Relaxed structures from a DFT study of the W2N (fcc metal with ordered N in half of its octahedral holes)(001) / bcc Mo(110) junction

They can include metastable forms and reference structures, such as a clean host or a free molecule. Learned potentials proposed many of the starting structures, and made any amorphous part.

The stack (40 Mo, 15 N and 30 W atoms), relaxed in r2SCAN under constraints:
85
Lattice="4.3721 0 0 0 12.734 0 0 0 34" pbc="T T F"
W 0 2.122 6.5
W 0 6.367 6.5
W 0 10.612 6.5
N 2.186 2.122 6.636
N 2.186 6.367 6.636
N 2.186 10.612 6.636
W 2.186 0 6.797
W 2.186 4.245 6.797
W 2.186 8.489 6.797
W 0 0 8.446
W 0 4.245 8.446
W 0 8.489 8.446
N 0 2.122 8.607
N 0 6.367 8.607
N 0 10.612 8.607
W 2.186 2.122 8.743
W 2.186 6.367 8.743
W 2.186 10.612 8.743
W 2.193 4.238 10.422
W 2.192 8.501 10.396
N 4.354 4.21 10.537
N 0.003 8.506 10.525
N 4.336 12.727 10.592
W 2.168 0.006 10.717
W 0.012 6.364 10.724
W 0.021 2.084 10.834
W 0.002 10.626 10.823
W 2.214 6.373 12.415
W 2.149 2.161 12.498
N 2.253 4.237 12.509
N 2.212 8.487 12.477
W 2.18 10.576 12.525
W 0.059 4.383 12.643
W 0.043 8.369 12.627
W 0.205 12.633 12.722
N 2.309 12.725 12.934
N 2.226 2.642 14.608
W 2.262 4.751 14.611
W 0.052 6.403 14.56
W 2.232 8.082 14.598
N 2.211 10.147 14.606
W 0.023 9.997 14.666
W 0.091 2.898 14.838
N 4.349 12.023 14.757
W 3.009 0.691 14.932
Mo 0.047 4.917 16.841
Mo 2.23 6.515 16.833
Mo 0.027 8.195 16.795
Mo 2.203 9.837 16.77
Mo 2.221 3.268 16.917
Mo 4.352 11.54 16.882
Mo 2.16 0.203 17.231
Mo 0.033 1.769 17.176
Mo 2.215 4.981 19.118
Mo 0.029 6.566 19.11
Mo 2.207 8.15 19.08
Mo 0.016 9.734 19.09
Mo 0.027 3.413 19.209
Mo 2.187 11.283 19.192
Mo 4.356 0.168 19.312
Mo 2.205 1.831 19.304
Mo 2.205 3.411 21.435
Mo 0.022 5.004 21.4
Mo 2.209 6.578 21.391
Mo 0.019 8.153 21.375
Mo 2.2 9.728 21.389
Mo 0.01 11.322 21.435
Mo 2.194 0.189 21.474
Mo 0.017 1.807 21.468
Mo 0.017 0.199 23.666
Mo 2.203 1.79 23.666
Mo 0.017 3.382 23.666
Mo 2.203 4.974 23.666
Mo 0.017 6.566 23.666
Mo 2.203 8.157 23.666
Mo 0.017 9.749 23.666
Mo 2.203 11.341 23.666
Mo 2.203 0.199 25.908
Mo 0.017 1.79 25.908
Mo 2.203 3.382 25.908
Mo 0.017 4.974 25.908
Mo 2.203 6.566 25.908
Mo 0.017 8.157 25.908
Mo 2.203 9.749 25.908
Mo 0.017 11.341 25.908

The stack (40 Mo, 15 N and 30 W atoms), relaxed in r2SCAN under constraints:
85
Lattice="4.3721 0 0 0 12.734 0 0 0 34" pbc="T T F"
W 0 2.122 6.5
W 0 6.367 6.5
W 0 10.612 6.5
N 2.186 2.122 6.636
N 2.186 6.367 6.636
N 2.186 10.612 6.636
W 2.186 0 6.797
W 2.186 4.245 6.797
W 2.186 8.489 6.797
W 0 0 8.446
W 0 4.245 8.446
W 0 8.489 8.446
N 0 2.122 8.607
N 0 6.367 8.607
N 0 10.612 8.607
W 2.186 2.122 8.743
W 2.186 6.367 8.743
W 2.186 10.612 8.743
W 2.193 4.233 10.398
W 2.193 8.494 10.423
N 0.005 4.23 10.526
N 4.356 8.525 10.538
N 4.346 0.009 10.584
W 0.002 6.37 10.725
W 2.173 12.725 10.723
W 4.357 2.109 10.821
W 0.01 10.651 10.836
W 2.204 6.36 12.417
W 2.174 2.158 12.527
N 2.198 4.245 12.479
N 2.241 8.496 12.51
W 2.138 10.571 12.5
W 0.033 4.365 12.628
W 0.047 8.35 12.644
W 0.184 0.117 12.721
N 2.288 0.003 12.94
N 2.201 2.588 14.608
W 2.221 4.652 14.599
W 0.041 6.33 14.561
W 2.249 7.98 14.614
N 2.208 10.09 14.611
W 0.014 2.737 14.667
N 4.34 0.709 14.759
W 0.074 9.824 14.846
W 3.004 12.038 14.936
Mo 2.194 2.896 16.771
Mo 0.016 4.538 16.797
Mo 2.219 6.216 16.837
Mo 0.035 7.814 16.844
Mo 4.344 1.191 16.881
Mo 2.208 9.465 16.923
Mo 0.021 10.962 17.181
Mo 2.151 12.531 17.234
Mo 0.007 2.997 19.092
Mo 2.198 4.582 19.081
Mo 0.02 6.165 19.114
Mo 2.206 7.75 19.122
Mo 2.177 1.449 19.193
Mo 0.017 9.318 19.213
Mo 2.196 10.901 19.307
Mo 4.345 12.564 19.315
Mo 0 1.41 21.437
Mo 2.189 3.003 21.391
Mo 0.009 4.578 21.378
Mo 2.198 6.153 21.395
Mo 0.012 7.729 21.403
Mo 2.194 9.321 21.438
Mo 0.007 10.925 21.471
Mo 2.183 12.543 21.478
Mo 2.191 1.391 23.669
Mo 0.005 2.983 23.669
Mo 2.191 4.575 23.669
Mo 0.005 6.166 23.669
Mo 2.191 7.758 23.669
Mo 0.005 9.35 23.669
Mo 2.191 10.942 23.669
Mo 0.005 12.533 23.669
Mo 0.005 1.391 25.911
Mo 2.191 2.983 25.911
Mo 0.005 4.575 25.911
Mo 2.191 6.166 25.911
Mo 0.005 7.758 25.911
Mo 2.191 9.35 25.911
Mo 0.005 10.942 25.911
Mo 2.191 12.533 25.911

The stack (40 Mo, 15 N and 30 W atoms), relaxed in r2SCAN under constraints:
85
Lattice="4.3721 0 0 0 12.734 0 0 0 34" pbc="T T F"
W 0 2.122 6.5
W 0 6.367 6.5
W 0 10.612 6.5
N 2.186 2.122 6.636
N 2.186 6.367 6.636
N 2.186 10.612 6.636
W 2.186 0 6.797
W 2.186 4.245 6.797
W 2.186 8.489 6.797
W 0 0 8.446
W 0 4.245 8.446
W 0 8.489 8.446
N 0 2.122 8.607
N 0 6.367 8.607
N 0 10.612 8.607
W 2.186 2.122 8.743
W 2.186 6.367 8.743
W 2.186 10.612 8.743
W 2.178 4.233 10.387
W 2.207 8.488 10.414
N 4.307 0 10.535
N 0.005 4.267 10.526
W 2.157 12.703 10.453
N 0.044 8.525 10.672
W 0.017 2.126 10.76
W 0.015 6.41 10.786
W 0.081 10.648 10.832
W 2.184 2.123 12.403
N 2.179 4.214 12.465
W 2.215 6.342 12.461
N 2.268 8.465 12.474
N 2.394 12.701 12.522
W 0.164 0.028 12.622
W 4.367 4.304 12.63
W 4.348 8.601 12.835
W 2.171 10.614 12.805
N 1.084 9.601 14.257
N 2.136 2.305 14.536
W 4.308 2.59 14.649
W 2.148 4.423 14.602
W 4.336 6.16 14.594
W 2.018 0.165 14.682
N 4.218 0.462 14.702
W 2.072 7.825 14.668
W 4.303 11.088 14.857
Mo 4.289 0.739 16.843
Mo 2.11 2.454 16.751
Mo 4.304 4.143 16.793
Mo 2.113 5.78 16.845
Mo 4.284 7.36 16.931
Mo 2.086 11.883 17.042
Mo 2.09 8.897 17.074
Mo 4.271 10.399 17.246
Mo 2.098 0.93 19.113
Mo 4.286 2.503 19.054
Mo 2.105 4.084 19.076
Mo 4.287 5.683 19.134
Mo 2.092 7.258 19.188
Mo 4.279 12.09 19.249
Mo 4.275 8.828 19.298
Mo 2.088 10.447 19.332
Mo 4.283 0.93 21.408
Mo 2.097 2.506 21.375
Mo 4.284 4.081 21.381
Mo 2.097 5.657 21.408
Mo 4.281 7.239 21.426
Mo 2.093 12.062 21.45
Mo 2.093 8.846 21.47
Mo 4.277 10.451 21.486
Mo 2.095 0.905 23.671
Mo 4.281 2.496 23.671
Mo 2.095 4.088 23.671
Mo 4.281 5.68 23.671
Mo 2.095 7.272 23.671
Mo 4.281 8.863 23.671
Mo 2.095 10.455 23.671
Mo 4.281 12.047 23.671
Mo 4.281 0.905 25.913
Mo 2.095 2.496 25.913
Mo 4.281 4.088 25.913
Mo 2.095 5.68 25.913
Mo 4.281 7.272 25.913
Mo 2.095 8.863 25.913
Mo 4.281 10.455 25.913
Mo 2.095 12.047 25.913

The stack (40 Mo, 16 N and 32 W atoms), relaxed in r2SCAN under constraints:
88
Lattice="4.3721 0 0 0 12.734 0 0 0 34" pbc="T T F"
W 0 2.122 6.5
W 0 6.367 6.5
W 0 10.612 6.5
N 2.186 2.122 6.636
N 2.186 6.367 6.636
N 2.186 10.612 6.636
W 2.186 0 6.797
W 2.186 4.245 6.797
W 2.186 8.489 6.797
W 0 0 8.446
W 0 4.245 8.446
W 0 8.489 8.446
N 0 2.122 8.607
N 0 6.367 8.607
N 0 10.612 8.607
W 2.186 2.122 8.743
W 2.186 6.367 8.743
W 2.186 10.612 8.743
W 2.178 4.247 10.294
W 2.172 0.022 10.387
W 2.199 8.467 10.38
N 4.351 0.014 10.605
N 4.355 4.246 10.575
N 0.01 8.488 10.642
W 0.021 6.378 10.846
W 0.025 10.612 10.823
W 4.367 2.104 10.865
N 2.169 4.266 12.24
N 2.133 0.077 12.399
N 2.287 8.462 12.375
W 2.178 10.633 12.588
W 2.069 2.149 12.667
W 0.016 4.268 12.67
W 2.261 6.384 12.795
W 0.041 8.498 12.832
W 0.059 12.624 12.793
N 1.031 9.731 14.138
N 0.979 3.352 14.184
N 3.247 5.153 14.172
N 3.261 11.435 14.154
W 3.826 6.719 15.295
W 1.647 8.188 15.326
W 3.781 0.276 15.44
W 1.59 1.798 15.388
W 3.744 3.396 15.439
W 1.602 5.009 15.399
W 3.813 9.847 15.425
W 1.597 11.428 15.403
Mo 3.752 5.03 17.624
Mo 1.591 6.631 17.611
Mo 3.779 8.209 17.631
Mo 1.576 9.809 17.64
Mo 1.557 0.254 17.697
Mo 3.737 1.85 17.694
Mo 1.54 3.432 17.659
Mo 3.747 11.409 17.679
Mo 3.737 0.262 19.922
Mo 1.547 1.845 19.921
Mo 3.733 3.446 19.898
Mo 1.557 5.043 19.88
Mo 3.749 6.634 19.879
Mo 1.564 8.205 19.887
Mo 3.748 9.8 19.893
Mo 1.555 11.393 19.905
Mo 1.552 3.446 22.139
Mo 3.743 5.034 22.132
Mo 1.559 6.625 22.136
Mo 3.745 8.213 22.136
Mo 1.558 9.805 22.137
Mo 3.742 11.395 22.142
Mo 1.553 0.258 22.15
Mo 3.737 1.851 22.15
Mo 3.742 0.257 24.384
Mo 1.556 1.849 24.384
Mo 3.742 3.441 24.384
Mo 1.556 5.033 24.384
Mo 3.742 6.624 24.384
Mo 1.556 8.216 24.384
Mo 3.742 9.808 24.384
Mo 1.556 11.4 24.384
Mo 1.556 0.257 26.625
Mo 3.742 1.849 26.625
Mo 1.556 3.441 26.625
Mo 3.742 5.033 26.625
Mo 1.556 6.624 26.625
Mo 3.742 8.216 26.625
Mo 1.556 9.808 26.625
Mo 3.742 11.4 26.625

The stack (40 Mo, 16 N and 32 W atoms), relaxed in r2SCAN under constraints:
88
Lattice="4.3721 0 0 0 12.734 0 0 0 34" pbc="T T F"
W 0 2.122 6.5
W 0 6.367 6.5
W 0 10.612 6.5
N 2.186 2.122 6.636
N 2.186 6.367 6.636
N 2.186 10.612 6.636
W 2.186 0 6.797
W 2.186 4.245 6.797
W 2.186 8.489 6.797
W 0 0 8.446
W 0 4.245 8.446
W 0 8.489 8.446
N 0 2.122 8.607
N 0 6.367 8.607
N 0 10.612 8.607
W 2.186 2.122 8.743
W 2.186 6.367 8.743
W 2.186 10.612 8.743
W 2.208 4.258 10.396
W 2.188 8.461 10.404
N 0.084 0.006 10.513
W 2.201 0.04 10.537
N 0.033 4.245 10.552
N 4.364 8.474 10.585
W 4.285 2.103 10.796
W 4.355 6.38 10.829
W 4.326 10.609 10.781
N 2.156 4.275 12.401
W 2.143 10.587 12.39
N 2.147 8.505 12.474
W 4.172 0.054 12.585
W 4.221 4.215 12.606
N 2.005 12.683 12.667
W 2.027 2.057 12.788
W 2.279 6.468 12.809
W 4.333 8.504 12.779
N 0.761 3.036 14.075
N 3.516 5.525 14.116
N 2.076 10.552 14.438
N 4.228 12.261 14.613
W 4.31 10.268 14.892
W 4.328 1.448 15.092
W 4.307 7.176 15.143
W 2.119 8.625 15.086
W 2.114 12.447 15.186
W 4.312 4.278 15.514
W 2.172 2.775 15.563
W 2.084 5.732 15.602
Mo 4.315 9.008 17.356
Mo 2.123 10.608 17.356
Mo 4.303 12.164 17.427
Mo 2.121 1.031 17.502
Mo 2.124 7.45 17.528
Mo 4.335 2.625 17.686
Mo 4.286 5.849 17.701
Mo 2.126 4.237 17.76
Mo 2.124 9.036 19.726
Mo 4.311 10.603 19.663
Mo 2.123 12.155 19.719
Mo 4.308 1.004 19.77
Mo 4.312 7.458 19.797
Mo 2.128 2.604 19.87
Mo 4.31 4.226 19.894
Mo 2.12 5.851 19.881
Mo 2.121 1.029 22.032
Mo 2.126 7.438 22.038
Mo 4.31 9.02 22.021
Mo 2.124 10.6 21.982
Mo 4.309 12.174 22.01
Mo 4.31 2.624 22.075
Mo 2.124 4.233 22.073
Mo 4.308 5.839 22.074
Mo 4.309 1.047 24.281
Mo 2.123 2.639 24.281
Mo 4.309 4.23 24.281
Mo 2.123 5.822 24.281
Mo 4.309 7.414 24.281
Mo 2.123 9.006 24.281
Mo 4.309 10.598 24.281
Mo 2.123 12.189 24.281
Mo 2.123 1.047 26.523
Mo 4.309 2.639 26.523
Mo 2.123 4.231 26.523
Mo 4.309 5.822 26.523
Mo 2.123 7.414 26.523
Mo 4.309 9.006 26.523
Mo 2.123 10.598 26.523
Mo 4.309 12.189 26.523

The stack (40 Mo, 15 N and 30 W atoms), relaxed in r2SCAN under constraints:
85
Lattice="4.3721 0 0 0 12.734 0 0 0 34" pbc="T T F"
W 0 2.122 6.5
W 0 6.367 6.5
W 0 10.612 6.5
N 2.186 2.122 6.636
N 2.186 6.367 6.636
N 2.186 10.612 6.636
W 2.186 0 6.797
W 2.186 4.245 6.797
W 2.186 8.489 6.797
W 0 0 8.446
W 0 4.245 8.446
W 0 8.489 8.446
N 0 2.122 8.607
N 0 6.367 8.607
N 0 10.612 8.607
W 2.186 2.122 8.743
W 2.186 6.367 8.743
W 2.186 10.612 8.743
W 2.184 4.272 10.403
W 2.21 8.505 10.395
N 0.008 4.236 10.526
N 0.124 12.717 10.527
W 2.227 12.709 10.508
N 0.02 8.5 10.672
W 4.293 2.091 10.756
W 4.331 6.377 10.806
W 4.306 10.617 10.814
W 2.152 6.348 12.438
N 2.175 8.487 12.432
W 2.102 2.12 12.47
N 2.119 4.227 12.49
W 4.295 4.136 12.63
N 1.896 12.699 12.617
W 4.071 12.675 12.556
W 4.275 8.517 12.838
W 2.005 10.613 12.881
N 0.919 9.559 14.288
N 2.159 6.003 14.541
W 4.278 2.362 14.606
W 2.095 3.934 14.606
W 4.342 6.007 14.589
N 4.268 0.301 14.668
W 2.064 0.483 14.737
W 2.164 8.037 14.651
W 4.091 11.002 14.768
Mo 4.268 0.658 16.831
Mo 2.092 2.354 16.842
Mo 4.293 3.98 16.796
Mo 2.124 5.655 16.769
Mo 4.322 7.245 16.941
Mo 2.083 11.808 17.014
Mo 2.135 8.781 17.09
Mo 4.295 10.29 17.171
Mo 2.096 0.781 19.12
Mo 4.288 2.374 19.099
Mo 2.105 3.969 19.079
Mo 4.302 5.553 19.093
Mo 2.116 7.116 19.18
Mo 4.288 11.946 19.218
Mo 4.303 8.712 19.279
Mo 2.113 10.332 19.3
Mo 4.291 0.796 21.397
Mo 2.107 2.376 21.383
Mo 4.293 3.955 21.374
Mo 2.11 5.529 21.384
Mo 4.299 7.114 21.412
Mo 2.105 11.938 21.428
Mo 2.112 8.724 21.46
Mo 4.295 10.322 21.465
Mo 2.108 0.773 23.658
Mo 4.294 2.365 23.658
Mo 2.108 3.957 23.658
Mo 4.294 5.548 23.658
Mo 2.108 7.14 23.658
Mo 4.294 8.732 23.658
Mo 2.108 10.324 23.658
Mo 4.294 11.915 23.658
Mo 4.294 0.773 25.9
Mo 2.108 2.365 25.9
Mo 4.294 3.957 25.9
Mo 2.108 5.548 25.9
Mo 4.294 7.14 25.9
Mo 2.108 8.732 25.9
Mo 4.294 10.324 25.9
Mo 2.108 11.915 25.9

The stack (39 Mo, 15 N and 30 W atoms), relaxed in r2SCAN under constraints:
84
Lattice="4.3721 0 0 0 12.734 0 0 0 34" pbc="T T F"
W 0 2.122 6.5
W 0 6.367 6.5
W 0 10.612 6.5
N 2.186 2.122 6.636
N 2.186 6.367 6.636
N 2.186 10.612 6.636
W 2.186 0 6.797
W 2.186 4.245 6.797
W 2.186 8.489 6.797
W 0 0 8.446
W 0 4.245 8.446
W 0 8.489 8.446
N 0 2.122 8.607
N 0 6.367 8.607
N 0 10.612 8.607
W 2.186 2.122 8.743
W 2.186 6.367 8.743
W 2.186 10.612 8.743
W 2.186 4.216 10.377
W 2.187 8.528 10.397
N 4.37 4.229 10.505
W 2.187 12.73 10.492
N 0 8.52 10.56
N 4.372 12.73 10.633
W 0.005 6.379 10.722
W 0.008 2.08 10.808
W 0.009 10.658 10.848
N 2.192 4.232 12.435
W 2.192 6.355 12.39
W 2.189 2.092 12.493
N 2.195 8.499 12.46
W 0.007 4.345 12.58
W 2.185 10.657 12.564
N 2.194 0.011 12.651
W 0.008 8.37 12.672
W 0.011 0.023 13.017
N 2.194 2.509 14.527
W 2.193 4.586 14.524
W 0.007 6.271 14.481
W 2.194 8.049 14.526
W 0.006 2.651 14.563
W 0.006 10.122 14.566
N 2.199 10.167 14.574
N 0.009 0.548 14.806
Mo 2.195 2.875 16.655
Mo 0.008 4.537 16.677
Mo 2.194 6.226 16.712
Mo 0.009 7.821 16.67
Mo 2.193 9.52 16.689
Mo 0.009 1.221 16.813
W 2.194 12.503 16.935
Mo 0.008 10.983 17.017
Mo 2.194 1.411 18.998
Mo 0.008 3.027 18.974
Mo 2.194 4.594 18.951
Mo 0.008 6.203 18.956
Mo 2.194 7.786 18.973
Mo 0.008 9.347 19.013
Mo 2.194 10.971 19.086
Mo 0.007 12.579 19.121
Mo 2.193 3.024 21.237
Mo 0.008 4.593 21.226
Mo 2.193 6.181 21.222
Mo 0.007 7.751 21.239
Mo 0.008 1.423 21.258
Mo 2.194 9.344 21.259
Mo 0.007 10.946 21.284
Mo 2.193 12.561 21.298
Mo 2.193 1.414 23.496
Mo 0.007 3.006 23.496
Mo 2.193 4.597 23.496
Mo 0.007 6.189 23.496
Mo 2.193 7.781 23.496
Mo 0.007 9.373 23.496
Mo 2.193 10.964 23.496
Mo 0.007 12.556 23.496
Mo 0.007 1.414 25.738
Mo 2.193 3.006 25.738
Mo 0.007 4.597 25.738
Mo 2.193 6.189 25.738
Mo 0.007 7.781 25.738
Mo 2.193 9.373 25.738
Mo 0.007 10.964 25.738
Mo 2.193 12.556 25.738

One of the parted halves (15 N and 30 W atoms), relaxed in r2SCAN with the first 18 atoms held:
45
Lattice="4.3721 0 0 0 12.734 0 0 0 34" pbc="T T F"
W 0 2.122 6.5
W 0 6.367 6.5
W 0 10.612 6.5
N 2.186 2.122 6.636
N 2.186 6.367 6.636
N 2.186 10.612 6.636
W 2.186 0 6.797
W 2.186 4.245 6.797
W 2.186 8.489 6.797
W 0 0 8.446
W 0 4.245 8.446
W 0 8.489 8.446
N 0 2.122 8.607
N 0 6.367 8.607
N 0 10.612 8.607
W 2.186 2.122 8.743
W 2.186 6.367 8.743
W 2.186 10.612 8.743
W 2.187 0.001 10.361
W 2.187 4.246 10.36
W 2.186 8.49 10.36
N 0 0.001 10.589
N 0 4.245 10.589
N 0 8.49 10.589
W 0.002 2.123 10.766
W 0.002 6.368 10.766
W 0.002 10.612 10.766
N 2.186 0.001 12.45
N 2.188 4.246 12.449
N 2.185 8.49 12.449
W 2.184 2.126 12.537
W 2.185 6.369 12.536
W 2.182 10.613 12.537
W 0.002 0.002 12.741
W 0.003 4.246 12.741
W 0.002 8.49 12.742
W 0 2.123 14.376
W 0 6.368 14.375
W 0.001 10.615 14.374
W 2.194 0.001 14.468
W 2.19 4.248 14.467
W 2.193 8.495 14.468
N 2.187 2.125 14.707
N 2.188 6.371 14.706
N 2.185 10.615 14.708

One of the parted halves (40 Mo atoms), relaxed in r2SCAN with the first 16 atoms held:
40
Lattice="4.3721 0 0 0 12.734 0 0 0 34" pbc="T T F"
Mo 3.742 0.257 24.384
Mo 1.556 1.849 24.384
Mo 3.742 3.441 24.384
Mo 1.556 5.033 24.384
Mo 3.742 6.624 24.384
Mo 1.556 8.216 24.384
Mo 3.742 9.808 24.384
Mo 1.556 11.4 24.384
Mo 1.556 0.257 26.625
Mo 3.742 1.849 26.625
Mo 1.556 3.441 26.625
Mo 3.742 5.033 26.625
Mo 1.556 6.624 26.625
Mo 3.742 8.216 26.625
Mo 1.556 9.808 26.625
Mo 3.742 11.4 26.625
Mo 1.556 0.258 17.751
Mo 3.742 1.848 17.751
Mo 1.556 3.442 17.751
Mo 3.742 5.032 17.751
Mo 1.556 6.626 17.751
Mo 3.742 8.216 17.751
Mo 1.556 9.809 17.751
Mo 3.742 11.399 17.751
Mo 3.742 0.258 19.89
Mo 1.556 1.85 19.89
Mo 3.742 3.441 19.89
Mo 1.556 5.033 19.89
Mo 3.742 6.625 19.89
Mo 1.556 8.216 19.89
Mo 3.742 9.808 19.89
Mo 1.556 11.4 19.89
Mo 1.556 0.258 22.141
Mo 3.742 1.848 22.141
Mo 1.556 3.442 22.141
Mo 3.742 5.032 22.141
Mo 1.556 6.626 22.141
Mo 3.742 8.215 22.141
Mo 1.556 9.809 22.141
Mo 3.742 11.399 22.141
